Relaxed structures: amorphous Zn63Hf30Sn7 oxide

A learned potential made each cell by melting and quenching, and DFT then relaxed it at 0 K.

A cell of the glass, with its volume free (Hf13O59Sn3Zn27), relaxed in r2SCAN+rVV10:
102
Lattice="10.7454 0 0 0 10.7454 0 0 0 10.7454" pbc="T T T"
O 9.041 5.148 0.126
Zn 9.306 7.109 0.145
Zn 4.207 0.4 0.179
Zn 1.611 1.958 0.199
Hf 1.846 7.104 0.187
O 6.345 3.877 0.435
O 0.225 8.333 0.47
Zn 4.977 8.197 0.584
O 6.226 6.757 0.705
O 2.474 0.475 0.985
O 5.497 1.509 1.018
O 8.331 2.114 1.018
O 8.839 10.044 1.015
O 3.803 4.357 1.129
O 0.645 3.321 1.161
Hf 7.203 0.479 1.331
Zn 8.003 4.081 1.432
O 3.336 7.599 1.409
O 5.859 9.585 1.594
O 1.145 5.936 1.819
Zn 9.933 2.301 2.047
Zn 5.135 3.138 2.009
O 9.259 7.423 2.143
Hf 10.268 9.334 2.218
Hf 2.226 4.283 2.284
Zn 7.336 7.077 2.31
O 1.472 9.377 2.628
O 10.654 0.746 2.876
Hf 2.057 0.506 3.134
Zn 2.613 7.905 3.117
O 2.327 2.51 3.235
Zn 10.677 6.434 3.175
O 7.177 0.306 3.336
O 8.657 3.478 3.27
O 6.868 5.519 3.424
Hf 5.395 9.449 3.505
O 3.902 0.031 3.723
O 5.296 2.724 3.888
O 7.013 8.277 3.926
Zn 7.257 2.176 4.143
O 2.798 5.06 4.057
O 9.722 9.192 4.144
O 4.312 7.823 4.252
O 1.374 7.316 4.5
Sn 8.271 4.906 4.725
Zn 5.803 6.544 4.734
Zn 10.45 1.266 4.835
O 9.876 6 4.847
Zn 3.646 3.449 4.907
Hf 8.029 9.8 5.011
O 1.321 0.191 5.111
Zn 4.839 1.148 5.191
O 6.003 10.23 5.38
O 8.557 0.972 5.496
Zn 10.273 7.843 5.515
Hf 2.823 6.448 5.603
O 10.201 2.984 5.782
O 7.44 3.433 5.827
O 4.586 5.441 6.033
O 7.162 5.978 6.212
O 2.483 2.997 6.436
O 8.375 8.611 6.525
Zn 4.876 9.246 6.525
O 5.047 2.541 6.605
O 3.725 0.16 6.651
Zn 0.806 3.95 6.68
O 3.213 8.21 6.741
Sn 1.903 9.879 6.71
O 0.399 8.613 7.029
Hf 8.792 2.322 7.113
O 1.712 5.652 7.075
Hf 5.917 4.318 7.152
Hf 7.678 7.305 7.842
Hf 3.465 1.931 7.881
O 9.366 6.185 8.049
O 5.878 8.467 7.986
O 9.361 0.644 8.058
Zn 0.465 6.946 8.158
O 1.854 0.409 8.274
O 7.378 3.154 8.39
O 10.174 3.338 8.443
Zn 0.37 1.616 8.682
O 4.533 4.001 8.725
O 6.541 5.706 8.747
Zn 3.807 8.02 8.69
Zn 2.647 4.767 8.781
Zn 8.448 4.73 9.044
Zn 5.826 10.151 8.982
O 4.888 1.179 9.126
O 2.129 2.808 9.276
O 1.893 8.323 9.275
O 8.566 8.313 9.473
O 1.089 5.654 9.713
O 3.673 6.368 9.747
Hf 9.139 10.226 9.717
O 7.299 0.252 9.91
Zn 6.318 2.317 9.88
O 4.298 9.425 10.004
Zn 1.655 10.018 10.146
O 0.097 0.482 10.349
Zn 10.706 4.223 10.274
Sn 5.256 5.314 10.377

A cell of the glass, with its volume free (Hf13O59Sn3Zn27), relaxed in r2SCAN+rVV10:
102
Lattice="10.7496 0 0 0 10.7496 0 0 0 10.7496" pbc="T T T"
O 3.727 5.51 0.009
O 8.285 6.032 0.166
Hf 8.303 8.111 0.246
Zn 0.692 9.53 0.173
Hf 2.662 1.545 0.311
O 1.538 3.281 0.518
O 9.274 1.857 0.851
O 6.187 4.897 0.928
Hf 5.302 9.894 0.917
O 1.186 5.974 1.072
Zn 5.157 6.606 1.142
O 6.384 0.935 1.241
Hf 5.877 2.889 1.321
O 3.744 0.32 1.482
Zn 8.337 0.27 1.517
O 9.789 4.489 1.516
O 7.177 9.317 1.559
Hf 2.706 4.631 1.71
O 4.274 8.332 1.731
O 1.271 1.146 1.863
Hf 0.017 2.679 1.939
O 1.431 8.924 1.922
O 9.15 7.442 2.021
Hf 7.909 5.328 2.107
O 4.099 3.183 2.288
O 7.242 3.455 2.746
O 3.698 6.026 2.801
Zn 0.047 5.645 2.929
O 6.59 6.644 2.858
Zn 2.154 10.601 2.89
O 1.279 3.983 3.096
Hf 2.808 7.862 3.13
Zn 10.501 8.623 3.135
O 9.182 10.29 3.1
Zn 7.788 8.584 3.251
O 9.968 2.253 3.812
O 0.988 7.067 3.833
O 9.009 5.235 3.96
Zn 4.681 2.758 4.129
O 3.313 9.642 4.134
Zn 8.398 3.365 4.357
O 0.746 9.956 4.438
Hf 5.5 6.59 4.515
O 6.181 8.671 4.529
Sn 9.953 0.399 4.749
O 5.78 1.298 4.712
Zn 5.016 10.249 4.779
Zn 1.112 2.945 4.937
O 8.934 8.264 4.878
O 3.723 7.248 5.044
O 5.179 4.619 5.074
O 3.072 2.524 5.207
Zn 8.825 6.359 5.487
Zn 0.822 6.396 5.63
Zn 3.344 4.422 5.818
Zn 2.075 9.477 5.77
O 8.358 0.049 5.91
O 1.358 4.593 5.955
O 0.35 1.447 6.075
O 7.658 3.177 6.107
O 6.87 6.645 6.062
Hf 7.502 8.831 6.156
Hf 6.79 1.38 6.487
O 5.936 10.19 6.644
Zn 6.423 4.595 6.669
O 1.749 7.794 6.739
Zn 3.504 1.725 6.92
O 10.048 6.569 6.908
Zn 3.484 6.984 7.022
O 2.752 10.619 7.203
O 5.251 2.231 7.521
O 3.474 5.125 7.651
O 10.686 9.677 7.783
Hf 0.982 0.817 7.91
Zn 1.569 4.31 7.909
O 2.106 2.483 8.223
Sn 0.318 7.733 8.183
O 4.447 8.121 8.225
O 7.741 8.73 8.2
O 7.538 0.954 8.543
O 6.038 5.119 8.489
Zn 5.936 9.481 8.466
Zn 9.027 10.215 8.727
O 10.146 1.273 8.927
Zn 3.16 9.558 8.873
O 0.997 5.759 9.018
Zn 5.675 6.895 8.985
Zn 4.282 4.272 9.218
Zn 5.639 1.549 9.323
O 9.328 4.098 9.403
O 1.764 8.36 9.606
Sn 8.707 2.237 9.72
O 4.881 10.457 9.749
Zn 7.335 4.797 9.81
O 9.939 7.413 9.835
O 1.827 0.214 9.868
O 6.908 2.902 10.223
Zn 2.349 6.705 10.275
O 4.303 2.652 10.408
Hf 10.331 5.508 10.491
O 6.235 7.901 10.521
O 9.423 9.819 10.719

A cell of the glass, with its volume free (Hf13O59Sn3Zn27), relaxed in r2SCAN+rVV10:
102
Lattice="10.594 0 0 0 10.594 0 0 0 10.594" pbc="T T T"
O 5.591 7.722 0.005
Zn 4.295 1.532 0.172
Zn 6.676 9.3 0.426
Hf 0.776 1.906 0.454
O 2.114 5.743 0.537
O 9.783 3.347 0.675
Hf 3.991 6.674 0.698
Zn 2.906 4.024 0.792
Zn 8.379 1.938 0.972
O 8.15 7.97 1.093
O 7.642 0.157 1.187
Zn 3.363 9.789 1.153
O 5.061 0.026 1.342
O 7.356 5 1.413
Zn 0.938 7.296 1.481
O 2.35 0.812 1.602
O 4.302 2.984 1.706
O 10.183 0.992 1.846
O 2.989 8.067 1.875
Zn 9.113 9.666 1.852
O 1.511 3.241 2.19
O 6.907 2.363 2.265
O 4.598 5.675 2.343
Zn 10.311 4.271 2.376
Zn 8.294 6.441 2.384
Sn 5.921 4.117 2.477
O 0.16 8.83 2.456
O 10.24 6.188 2.562
Zn 0.963 10.488 2.759
Hf 6.34 0.507 2.883
Sn 3.026 2.122 3.093
O 7.867 9.798 3.517
Zn 3.632 8.104 3.761
O 4.64 1.211 3.927
O 7.053 6.394 3.89
Zn 0.112 7.603 4.019
O 5.192 9.208 4.03
Zn 6.859 8.189 4.155
O 1.677 1.01 4.264
O 9.608 3.737 4.33
O 3.627 3.451 4.488
O 6.215 3.885 4.542
O 2.002 8.823 4.617
Zn 0.361 2.387 4.71
O 7.081 1.317 4.892
Zn 2.605 4.977 4.9
Zn 5.673 5.765 5.064
O 0.996 6.135 5.075
O 3.782 6.574 5.274
O 10.046 9.006 5.292
Hf 8.427 10.398 5.387
Zn 7.954 3.062 5.477
Hf 5.125 2.374 5.572
O 10.079 1.01 5.797
Hf 1.167 10.237 5.844
O 1.397 3.62 5.927
Hf 10.257 4.833 6.008
O 7.223 8.929 5.996
Zn 5.123 9.486 5.956
Zn 2.13 7.504 6.082
O 8.961 6.275 6.285
O 5.137 0.64 6.858
Zn 9.727 7.968 7.045
O 6.512 2.908 7.099
O 9.256 3.29 7.103
O 5.716 5.518 7.051
O 2.614 9.555 7.119
O 3.916 2.951 7.247
O 1.589 1.333 7.322
O 8.203 0.344 7.4
Zn 7.528 6.097 7.529
Zn 4.112 6.634 7.462
O 5.073 8.255 7.472
O 0.017 9.822 7.624
O 1.038 7.528 7.688
Zn 3.459 0.701 7.834
Hf 1.958 3.324 7.887
Zn 6.988 8.848 7.918
Hf 10.022 1.177 8.028
O 0.448 4.872 7.973
O 3.011 5.16 8.236
Sn 6.745 1.291 8.391
Hf 5.214 4.098 8.478
O 8.357 7.677 8.488
Hf 1.522 9.337 8.973
O 0.317 2.721 9.109
O 7.376 4.806 9.052
Hf 1.333 6.252 9.243
Zn 4.566 8.953 9.194
O 6.284 10.101 9.225
Hf 9.311 4.045 9.264
O 8.445 1.985 9.387
O 5.517 2.366 9.533
O 3.005 7.646 9.511
O 3.255 10.379 9.676
O 0.445 0.315 9.807
O 2.624 2.671 9.99
O 10.043 5.745 10.044
O 4.837 5.123 10.187
Zn 9.23 7.531 10.199
O 0.571 8.043 10.239
Zn 6.722 6.02 10.51

A cell of the glass, with its volume free (Hf12O56Sn3Zn26), relaxed in r2SCAN+rVV10:
97
Lattice="10.5543 0 0 0 10.5543 0 0 0 10.5543" pbc="T T T"
O 0.762 10.07 0.04
O 3.52 6.397 0.246
Zn 7.048 5.154 0.446
Hf 2.422 0.448 0.525
O 6.08 0.884 0.474
O 8.555 9.586 0.534
O 1.306 4.217 0.579
Zn 9.86 4.18 0.591
O 0.868 7.437 0.569
O 3.427 2.397 0.877
O 8.803 5.804 0.872
Hf 9.469 7.718 0.952
Zn 5.382 2.584 1.192
Hf 9.724 0.586 1.309
O 8.992 2.666 1.507
Hf 6.695 9.684 1.527
O 5.099 8.259 1.598
O 0.996 1.448 1.82
O 5.91 5.303 1.965
Zn 1.643 8.368 2.003
Zn 4.161 6.124 2.067
Hf 2.018 3.216 2.335
O 7.774 7.938 2.296
O 2.794 9.91 2.256
O 10.305 9.223 2.399
O 8.057 0.506 2.545
O 6.04 2.599 2.967
O 3.31 4.67 3.138
O 5.551 10.284 3.09
O 10.493 6.7 3.178
Sn 8.013 2.486 3.325
Hf 7.013 6.315 3.269
O 2.8 7.357 3.265
Zn 1.667 0.342 3.593
O 0.825 4.239 3.621
O 2.808 1.988 3.703
Hf 4.366 8.774 3.665
O 7.929 4.475 3.804
Zn 4.676 3.474 3.933
O 5.391 7.015 4.069
O 9.829 2.012 4.249
Sn 9.76 8.356 4.182
Zn 9.594 5.239 4.261
Hf 1.779 5.943 4.271
Zn 6.598 0.02 4.636
O 8.328 6.973 4.824
O 0.356 10.161 4.846
O 8.365 9.589 5.005
O 3.123 9.857 5.038
O 7.483 1.573 5.305
Zn 3.556 1.215 5.362
Zn 0.592 3.01 5.392
O 0.705 7.485 5.489
O 5.517 9.139 5.484
O 4.721 2.759 5.729
Hf 9.372 0.674 5.782
O 2.745 5.465 5.93
Zn 7.16 8.135 5.896
O 10.36 4.735 6.005
Zn 1.498 9.165 6.073
O 2.034 2.154 6.415
Zn 3.258 3.69 6.658
Zn 6.27 2.138 6.778
Zn 4.184 9.214 6.918
O 9.753 2.32 6.981
Zn 0.084 6.474 7.097
O 6.869 3.892 7.414
Hf 8.83 4.142 7.411
O 8.819 6.092 7.54
O 9.808 10.282 7.538
O 4.384 0.615 7.589
Zn 3.09 6.307 7.66
O 7.382 8.712 7.665
Zn 2.331 0.799 7.815
O 2.072 9.464 7.812
O 4.292 7.715 8.123
O 7.062 0.983 8.341
O 3.663 4.404 8.458
O 1.372 6.662 8.502
Zn 5.587 4.564 8.724
Zn 7.707 7.073 8.661
Zn 10.5 1.946 8.76
Hf 8.48 9.81 8.924
Zn 0.951 8.572 9.203
Sn 5.416 0.246 9.256
O 9.345 3.706 9.276
O 1.781 1.762 9.401
O 9.413 8.009 9.446
O 6.208 6.321 9.601
Zn 2.727 3.426 9.826
O 9.226 1.074 9.929
Zn 7.768 2.348 9.914
O 6.387 9.137 9.967
Hf 4.769 7.756 10.084
O 3.79 9.848 10.092
O 6.299 3.513 10.257
Zn 1.701 5.936 10.297

A cell of the glass, with its volume free (Hf13O59Sn3Zn27), relaxed in r2SCAN+rVV10:
102
Lattice="10.7819 0 0 0 10.7819 0 0 0 10.7819" pbc="T T T"
O 7.627 3.027 0.097
O 10.083 7.604 0.069
O 7.045 8.56 0.091
O 5.949 5.321 0.216
Zn 3.128 1.292 0.354
O 10.362 4.791 0.384
Zn 4.701 9.715 0.745
O 2.294 3 0.794
Zn 6.01 2.434 1.259
Zn 3.275 6.645 1.389
Zn 8.919 3.685 1.506
Hf 10.447 6.475 1.618
Zn 7.805 0.322 1.704
O 4.669 8.037 1.757
O 3.206 10.636 1.761
O 5.838 0.557 1.892
O 1.537 7.455 1.877
Zn 6.675 5.463 2.02
Zn 6.956 8.375 1.989
O 8.626 5.593 2.056
O 8.782 1.957 2.315
Zn 1.823 9.41 2.335
Zn 10.404 1.045 2.5
Zn 2.04 3.424 2.635
O 6.214 3.722 2.743
O 8.222 9.545 2.821
O 0.143 10.093 2.92
O 0.858 5.111 2.995
O 3.737 2.556 3.111
O 6.569 6.95 3.312
Hf 4.346 0.638 3.359
O 3.509 5.989 3.358
O 0.607 2.4 3.491
O 10.23 7.401 3.466
Zn 4.434 4.307 3.594
Hf 4.716 7.725 3.944
Zn 10.377 3.945 4.033
Hf 1.424 6.893 4.026
Zn 8.39 6.51 4.066
O 2.759 8.412 4.054
O 5.182 9.655 4.336
Zn 6.749 2.982 4.439
Hf 9.502 9.428 4.357
O 2.608 0.421 4.509
O 8.808 4.743 4.641
O 5.543 1.365 4.895
O 10.113 0.478 5.245
Hf 1.145 1.497 5.311
O 5.167 4.044 5.411
O 8.578 7.903 5.456
O 0.566 8.64 5.502
O 7.76 10.386 5.562
O 2.359 3.095 5.684
Zn 2.338 9.605 5.68
O 4.841 6.968 5.809
O 1.245 6.052 5.854
Zn 4.14 2.455 5.976
O 7.834 2.685 5.961
O 10.605 3.244 6.219
Hf 5.779 10.565 6.237
Hf 8.649 1.013 6.619
Sn 8.819 4.347 6.609
O 3.959 9.635 6.727
O 7.185 5.645 6.827
Hf 5.152 5.304 6.943
O 1.541 0.465 7.033
Hf 1.476 4.348 7.011
O 9.722 6.07 7.214
Hf 0.429 7.556 7.17
O 4.51 1.213 7.35
Hf 8.007 7.501 7.314
Zn 4.569 8.09 7.53
O 3.278 4.965 7.552
O 6.537 8.858 7.578
O 6.985 0.743 7.864
O 2.1 7.955 8.076
O 9.608 8.427 8.216
O 9.735 0.777 8.276
Zn 3.464 10.6 8.403
O 1.648 2.942 8.535
O 8.745 3.634 8.507
O 5.682 3.937 8.529
O 4.886 6.679 8.727
Sn 0.812 1.109 8.797
Zn 5.56 1.913 8.784
O 0.858 5.457 8.776
Zn 2.813 6.437 8.993
O 7.918 6.38 9.292
Zn 9.902 6.184 9.447
Zn 6.761 10.128 9.372
Sn 7.278 4.506 9.572
O 4.882 10.175 9.72
O 2.189 0.186 9.821
Zn 8.887 1.778 9.878
Zn 6.071 7.16 10.133
Zn 9.036 9.04 10.241
Hf 1.132 3.898 10.278
O 10.754 2.158 10.389
Zn 4.342 4.223 10.351
O 4.75 2.337 10.532
O 8.297 0.026 10.559
O 2.86 5.428 10.676

A cell of the glass, with its volume free (Hf13O59Sn3Zn27), relaxed in r2SCAN+rVV10:
102
Lattice="10.7705 0 0 0 10.7705 0 0 0 10.7705" pbc="T T T"
O 3.197 0.015 0.14
Zn 7.534 2.017 0.057
O 10.538 4.318 0.187
O 9.751 10.084 0.213
O 1.642 2.376 0.278
Zn 4.567 6.863 0.287
O 5.444 8.663 0.33
Zn 7.269 9.169 0.357
Zn 4.6 2.793 0.775
Zn 7.253 5.844 0.786
O 0.151 7.388 0.894
Zn 10.624 2.525 1.151
O 2.94 7.943 1.198
O 1.897 5.234 1.359
Zn 4.128 9.603 1.392
Zn 2.196 0.906 1.524
O 8.673 1.945 1.583
O 5.485 5.894 1.588
Sn 10.568 5.47 1.816
O 8.549 5.066 1.916
Hf 9.335 0.047 2.034
O 0.412 0.802 2.221
O 3.561 2.159 2.318
Zn 1.202 8.484 2.325
O 7.862 9.322 2.277
O 6.071 2.914 2.516
Zn 2.303 3.688 2.641
O 5.421 10.533 2.64
Zn 3.259 6.6 2.669
Zn 7.981 3.401 2.794
O 0.3 3.659 2.882
Zn 5.297 4.684 3.002
O 10.325 9.326 3.149
O 2.243 10.096 3.205
Zn 9.095 7.831 3.287
Hf 5.072 1.473 3.634
O 3.403 4.938 3.643
O 10.282 6.382 3.583
O 4.557 8.06 3.566
Hf 6.322 8.895 3.596
O 1.98 7.519 3.92
O 9.51 1.182 4.016
O 7.386 7.165 3.971
Hf 0.543 10.762 4.354
O 8.652 3.987 4.65
Sn 3.121 8.983 4.739
Hf 10.602 3.223 4.842
O 5.897 4.79 4.834
O 6.797 1.582 4.879
O 1.311 1.78 4.937
Zn 0.838 6.439 4.996
O 4.192 2.654 5.075
O 4.241 10.722 5.115
Hf 7.641 5.611 5.294
O 6.842 9.516 5.422
Zn 3.763 4.572 5.463
O 9.715 10.061 5.73
Sn 8.487 1.012 5.755
O 0.772 4.64 5.755
Zn 3.026 1.37 5.938
Zn 6.009 3.106 5.873
O 1.595 9.821 5.856
O 8.674 6.98 6.442
O 3.99 8.164 6.412
O 9.853 2.248 6.563
Zn 5.226 9.775 6.58
O 1.27 7.081 6.808
Hf 8.355 8.904 6.761
O 6.812 5.24 7.184
O 3.87 5.019 7.291
Zn 0.725 8.924 7.411
O 7.941 0.192 7.528
Zn 0.475 5.441 7.618
Zn 0.763 1.986 7.726
O 5.892 2.607 7.662
O 2.705 1.509 7.779
Hf 3.159 6.872 7.77
O 6.918 8.278 8.026
O 9.696 8.874 8.393
O 4.696 10.363 8.363
O 0.812 3.699 8.548
Hf 7.765 6.421 8.537
O 9.556 5.637 8.566
O 0.568 0.246 8.715
Hf 5.358 4.204 8.724
Zn 6.091 0.972 8.762
O 2.265 8.734 8.825
Hf 2.672 10.718 9.031
O 4.636 6.864 9.135
Hf 9.324 0.188 9.176
O 1.884 6.061 9.247
Zn 5.416 8.72 9.175
Zn 9.635 3.877 9.266
O 9.124 2.111 9.567
O 6.86 5.049 9.756
O 7.386 0.041 10.086
O 5.848 2.468 10.159
O 3.876 4.1 10.154
Hf 1.848 4.2 10.25
Zn 9.78 8.135 10.312
O 7.997 7.4 10.468
Zn 1.805 7.528 10.464
